Relaxed structures from a DFT study of these cases:
- the reaction Ru(CO)* → Ru(CO)(g) at the added Ru atom (originally bonded to 3 Ru) on Ru(0001) with an adatom
- the added Ru atom (originally bonded to 3 Ru) carrying 1 CO on Ru(0001) with an adatom
- the etch reaction Ru(s) + CO(g) → Ru(CO)(g) of bulk Ru (P63/mmc)
- the reaction Ru* + CO(g) → Ru(CO)(g) at the added Ru atom (originally bonded to 3 Ru) on Ru(0001) with an adatom
- the reaction Ru* + CO(g) → Ru(CO)* at the added Ru atom (originally bonded to 3 Ru) on Ru(0001) with an adatom

They can include metastable forms and reference structures, such as a clean host or a free molecule. Learned potentials proposed many of the starting structures, and made any amorphous part.

A slab (76 Ru atoms, net moment 2.1 μB), relaxed in r2SCAN+rVV10 with the first 25 atoms held:
76
Lattice="13.485 0 0 6.7425 11.6784 0 0 0 25" pbc="T T F"
Ru 0 0 6
Ru 2.697 0 6
Ru 5.394 0 6
Ru 8.091 0 6
Ru 10.788 0 6
Ru 1.349 2.336 6
Ru 4.045 2.336 6
Ru 6.742 2.336 6
Ru 9.44 2.336 6
Ru 12.137 2.336 6
Ru 2.697 4.671 6
Ru 5.394 4.671 6
Ru 8.091 4.671 6
Ru 10.788 4.671 6
Ru 13.485 4.671 6
Ru 4.045 7.007 6
Ru 6.742 7.007 6
Ru 9.44 7.007 6
Ru 12.137 7.007 6
Ru 14.834 7.007 6
Ru 5.394 9.343 6
Ru 8.091 9.343 6
Ru 10.788 9.343 6
Ru 13.485 9.343 6
Ru 16.182 9.343 6
Ru 10.788 1.555 8.046
Ru 9.441 3.884 8.045
Ru 12.135 3.883 8.044
Ru 8.084 6.234 8.044
Ru 13.492 6.234 8.045
Ru 6.741 8.565 8.046
Ru 9.431 8.568 8.044
Ru 12.145 8.568 8.045
Ru 14.835 8.565 8.046
Ru 2.698 1.558 8.052
Ru 5.393 1.558 8.052
Ru 8.091 1.556 8.051
Ru 13.484 1.556 8.051
Ru 4.045 3.892 8.052
Ru 6.742 3.893 8.058
Ru 14.834 3.893 8.058
Ru 5.393 6.23 8.051
Ru 10.788 6.229 8.056
Ru 16.183 6.23 8.051
Ru 17.53 8.565 8.051
Ru 8.089 10.9 8.051
Ru 10.788 10.9 8.058
Ru 13.486 10.9 8.051
Ru 16.183 10.899 8.051
Ru 18.878 10.899 8.051
Ru -0.001 -0.001 10.105
Ru 8.092 -0.001 10.105
Ru 4.046 2.336 10.106
Ru 6.746 2.335 10.105
Ru 9.441 2.335 10.104
Ru 12.135 2.336 10.104
Ru 14.83 2.335 10.105
Ru 10.788 4.566 10.146
Ru 5.395 4.675 10.105
Ru 8.078 4.664 10.112
Ru 13.498 4.664 10.112
Ru 16.181 4.675 10.105
Ru 4.045 7.008 10.105
Ru 6.743 7.008 10.104
Ru 14.833 7.008 10.104
Ru 9.349 7.06 10.147
Ru 12.228 7.06 10.147
Ru 8.09 9.341 10.104
Ru 13.486 9.341 10.104
Ru 16.186 9.345 10.1
Ru 18.875 9.345 10.1
Ru 10.788 9.358 10.112
Ru 9.437 11.676 10.105
Ru 12.139 11.676 10.105
Ru 17.531 11.673 10.1
Ru 10.789 6.228 11.896

A slab (1 C, 1 O and 76 Ru atoms), relaxed in r2SCAN+rVV10 with the first 25 atoms held:
78
Lattice="13.485 0 0 6.7425 11.6784 0 0 0 25" pbc="T T F"
Ru 0 0 6
Ru 2.697 0 6
Ru 5.394 0 6
Ru 8.091 0 6
Ru 10.788 0 6
Ru 1.349 2.336 6
Ru 4.045 2.336 6
Ru 6.742 2.336 6
Ru 9.44 2.336 6
Ru 12.137 2.336 6
Ru 2.697 4.671 6
Ru 5.394 4.671 6
Ru 8.091 4.671 6
Ru 10.788 4.671 6
Ru 13.485 4.671 6
Ru 4.045 7.007 6
Ru 6.742 7.007 6
Ru 9.44 7.007 6
Ru 12.137 7.007 6
Ru 14.834 7.007 6
Ru 5.394 9.343 6
Ru 8.091 9.343 6
Ru 10.788 9.343 6
Ru 13.485 9.343 6
Ru 16.182 9.343 6
Ru 2.699 1.555 8.049
Ru 5.392 1.555 8.049
Ru 10.788 1.556 8.043
Ru 8.083 6.23 8.039
Ru 10.788 6.243 8.033
Ru 13.494 6.229 8.039
Ru 6.74 8.561 8.046
Ru 14.836 8.561 8.046
Ru 8.094 1.551 8.06
Ru 13.482 1.551 8.06
Ru 4.046 3.889 8.051
Ru 6.742 3.89 8.058
Ru 9.445 3.886 8.052
Ru 12.132 3.886 8.052
Ru 14.834 3.89 8.058
Ru 5.393 6.229 8.052
Ru 16.183 6.229 8.052
Ru 9.431 8.568 8.054
Ru 12.145 8.568 8.054
Ru 17.531 8.561 8.053
Ru 8.089 10.899 8.051
Ru 10.788 10.896 8.052
Ru 13.488 10.899 8.051
Ru 16.18 10.897 8.051
Ru 18.882 10.897 8.051
Ru 1.348 2.329 10.103
Ru 4.045 2.33 10.104
Ru 6.743 2.329 10.103
Ru 9.421 2.311 10.103
Ru 12.155 2.311 10.103
Ru 2.699 4.675 10.105
Ru 5.392 4.675 10.105
Ru 8.058 4.657 10.102
Ru 13.519 4.657 10.102
Ru 4.045 7.007 10.104
Ru 6.75 6.998 10.103
Ru 14.826 6.998 10.103
Ru 9.347 7.062 10.144
Ru 12.228 7.061 10.144
Ru 8.092 9.34 10.105
Ru 13.484 9.339 10.105
Ru 16.187 9.343 10.101
Ru 18.874 9.342 10.101
Ru 10.788 9.369 10.116
Ru 6.741 11.676 10.107
Ru 9.44 11.67 10.102
Ru 12.136 11.67 10.102
Ru 14.835 11.676 10.107
Ru 17.53 11.665 10.098
Ru 10.788 4.581 10.184
Ru 10.787 6.479 11.96
C 10.785 4.494 12.178
O 10.783 3.858 13.173

A slab (1 C, 1 O and 76 Ru atoms, net moment 0.7 μB), relaxed in r2SCAN+rVV10 with the first 25 atoms held:
78
Lattice="13.485 0 0 6.7425 11.6784 0 0 0 25" pbc="T T F"
Ru 0 0 6
Ru 2.697 0 6
Ru 5.394 0 6
Ru 8.091 0 6
Ru 10.788 0 6
Ru 1.349 2.336 6
Ru 4.045 2.336 6
Ru 6.742 2.336 6
Ru 9.44 2.336 6
Ru 12.137 2.336 6
Ru 2.697 4.671 6
Ru 5.394 4.671 6
Ru 8.091 4.671 6
Ru 10.788 4.671 6
Ru 13.485 4.671 6
Ru 4.045 7.007 6
Ru 6.742 7.007 6
Ru 9.44 7.007 6
Ru 12.137 7.007 6
Ru 14.834 7.007 6
Ru 5.394 9.343 6
Ru 8.091 9.343 6
Ru 10.788 9.343 6
Ru 13.485 9.343 6
Ru 16.182 9.343 6
Ru 8.09 1.557 8.049
Ru 10.788 1.558 8.048
Ru 13.486 1.557 8.049
Ru 8.077 6.229 8.039
Ru 13.499 6.229 8.039
Ru 6.74 8.567 8.048
Ru 9.429 8.569 8.043
Ru 12.147 8.569 8.043
Ru 14.836 8.567 8.048
Ru 2.699 1.557 8.053
Ru 5.392 1.557 8.053
Ru 4.045 3.894 8.051
Ru 6.741 3.893 8.058
Ru 9.436 3.892 8.05
Ru 12.14 3.892 8.05
Ru 14.834 3.893 8.058
Ru 5.395 6.231 8.053
Ru 10.788 6.234 8.062
Ru 16.181 6.231 8.053
Ru 17.531 8.567 8.05
Ru 8.088 10.903 8.052
Ru 10.788 10.898 8.066
Ru 13.487 10.903 8.052
Ru 16.182 10.901 8.051
Ru 18.879 10.901 8.051
Ru 2.692 0.003 10.107
Ru 5.399 0.003 10.108
Ru 8.093 -0.001 10.105
Ru 13.483 -0.001 10.105
Ru 4.045 2.338 10.105
Ru 6.744 2.337 10.104
Ru 9.437 2.341 10.103
Ru 12.139 2.342 10.103
Ru 14.832 2.337 10.104
Ru 10.788 4.563 10.126
Ru 2.701 4.677 10.104
Ru 5.39 4.677 10.104
Ru 8.087 4.664 10.111
Ru 13.49 4.664 10.111
Ru 4.045 7.008 10.105
Ru 6.747 7.009 10.103
Ru 14.829 7.009 10.103
Ru 9.356 7.054 10.135
Ru 12.221 7.054 10.136
Ru 10.788 9.345 10.114
Ru 16.187 9.347 10.101
Ru 18.874 9.347 10.101
Ru 8.081 9.354 10.101
Ru 13.495 9.354 10.101
Ru 17.531 11.673 10.1
Ru 10.789 6.523 11.978
C 10.791 7.948 13.194
O 10.793 8.892 13.854

A slab (1 C, 1 O and 76 Ru atoms), relaxed in r2SCAN+rVV10 with the first 25 atoms held:
78
Lattice="13.485 0 0 6.7425 11.6784 0 0 0 25" pbc="T T F"
Ru 0 0 6
Ru 2.697 0 6
Ru 5.394 0 6
Ru 8.091 0 6
Ru 10.788 0 6
Ru 1.349 2.336 6
Ru 4.045 2.336 6
Ru 6.742 2.336 6
Ru 9.44 2.336 6
Ru 12.137 2.336 6
Ru 2.697 4.671 6
Ru 5.394 4.671 6
Ru 8.091 4.671 6
Ru 10.788 4.671 6
Ru 13.485 4.671 6
Ru 4.045 7.007 6
Ru 6.742 7.007 6
Ru 9.44 7.007 6
Ru 12.137 7.007 6
Ru 14.834 7.007 6
Ru 5.394 9.343 6
Ru 8.091 9.343 6
Ru 10.788 9.343 6
Ru 13.485 9.343 6
Ru 16.182 9.343 6
Ru 5.395 1.56 8.049
Ru 10.792 1.557 8.046
Ru 4.048 3.892 8.049
Ru 12.14 3.885 8.039
Ru 10.775 6.221 8.032
Ru 6.744 8.568 8.046
Ru 9.435 8.571 8.039
Ru 14.834 8.564 8.043
Ru 2.701 1.559 8.051
Ru 8.093 1.555 8.051
Ru 13.485 1.555 8.052
Ru 6.746 3.894 8.052
Ru 9.44 3.884 8.054
Ru 14.836 3.894 8.058
Ru 5.393 6.231 8.051
Ru 8.084 6.234 8.054
Ru 13.488 6.236 8.052
Ru 16.186 6.234 8.06
Ru 12.145 8.563 8.052
Ru 17.534 8.563 8.051
Ru 8.09 10.9 8.052
Ru 10.79 10.901 8.058
Ru 13.491 10.9 8.06
Ru 16.183 10.903 8.051
Ru 18.882 10.901 8.053
Ru 0 0 10.104
Ru 2.693 0 10.105
Ru 5.4 0.003 10.103
Ru 8.094 0 10.107
Ru 1.346 2.332 10.105
Ru 4.05 2.338 10.104
Ru 6.75 2.34 10.102
Ru 9.442 2.338 10.105
Ru 12.14 2.347 10.103
Ru 10.787 4.565 10.144
Ru 13.514 4.65 10.102
Ru 2.702 4.675 10.103
Ru 5.402 4.675 10.102
Ru 8.068 4.658 10.116
Ru 4.047 7.01 10.107
Ru 6.746 7.008 10.105
Ru 14.864 7.004 10.103
Ru 9.347 7.06 10.144
Ru 8.102 9.341 10.103
Ru 16.194 9.349 10.098
Ru 18.877 9.347 10.101
Ru 10.784 9.379 10.102
Ru 13.497 9.371 10.103
Ru 17.534 11.674 10.101
Ru 12.214 7.052 10.183
Ru 10.569 6.103 11.96
C 12.288 7.094 12.178
O 12.841 7.413 13.172

A slab (75 Ru atoms), relaxed in r2SCAN+rVV10 with the first 25 atoms held:
75
Lattice="13.485 0 0 6.7425 11.6784 0 0 0 25" pbc="T T F"
Ru 0 0 6
Ru 2.697 0 6
Ru 5.394 0 6
Ru 8.091 0 6
Ru 10.788 0 6
Ru 1.349 2.336 6
Ru 4.045 2.336 6
Ru 6.742 2.336 6
Ru 9.44 2.336 6
Ru 12.137 2.336 6
Ru 2.697 4.671 6
Ru 5.394 4.671 6
Ru 8.091 4.671 6
Ru 10.788 4.671 6
Ru 13.485 4.671 6
Ru 4.045 7.007 6
Ru 6.742 7.007 6
Ru 9.44 7.007 6
Ru 12.137 7.007 6
Ru 14.834 7.007 6
Ru 5.394 9.343 6
Ru 8.091 9.343 6
Ru 10.788 9.343 6
Ru 13.485 9.343 6
Ru 16.182 9.343 6
Ru 2.696 1.558 8.052
Ru 5.393 1.557 8.052
Ru 8.091 1.557 8.052
Ru 10.787 1.557 8.052
Ru 13.485 1.558 8.052
Ru 4.045 3.893 8.052
Ru 6.741 3.893 8.052
Ru 9.439 3.893 8.052
Ru 12.136 3.893 8.052
Ru 14.832 3.893 8.052
Ru 5.393 6.228 8.052
Ru 8.09 6.229 8.052
Ru 10.787 6.228 8.052
Ru 13.485 6.229 8.052
Ru 16.181 6.229 8.052
Ru 6.742 8.564 8.052
Ru 9.438 8.565 8.052
Ru 12.136 8.564 8.052
Ru 14.833 8.565 8.052
Ru 17.53 8.564 8.052
Ru 8.091 10.9 8.052
Ru 10.787 10.9 8.052
Ru 13.485 10.9 8.052
Ru 16.182 10.9 8.052
Ru 18.878 10.9 8.052
Ru -0.001 0 10.104
Ru 2.697 -0.001 10.104
Ru 5.395 0 10.104
Ru 8.091 -0.001 10.104
Ru 10.789 0 10.104
Ru 1.348 2.336 10.104
Ru 4.046 2.336 10.104
Ru 6.742 2.335 10.104
Ru 9.44 2.336 10.104
Ru 12.137 2.335 10.104
Ru 2.697 4.671 10.104
Ru 5.394 4.671 10.104
Ru 8.092 4.672 10.104
Ru 10.787 4.672 10.104
Ru 13.486 4.672 10.104
Ru 4.046 7.006 10.104
Ru 6.743 7.007 10.104
Ru 9.439 7.006 10.104
Ru 12.138 7.007 10.104
Ru 14.832 7.007 10.104
Ru 5.394 9.343 10.104
Ru 8.092 9.343 10.104
Ru 10.787 9.343 10.104
Ru 13.486 9.342 10.104
Ru 16.182 9.343 10.104

A molecule (1 C, 1 O and 1 Ru atoms), relaxed in r2SCAN+rVV10:
3
pbc="F F F"
Ru -0.426 -0.63 -1.369
C 0.054 0.08 0.175
O 0.371 0.55 1.194

A molecule (1 C, 1 O and 1 Ru atoms, net moment 2 μB), relaxed in r2SCAN+rVV10:
3
pbc="F F F"
Ru -0.93 0.543 1.15
C 0.121 -0.072 -0.15
O 0.809 -0.471 -1
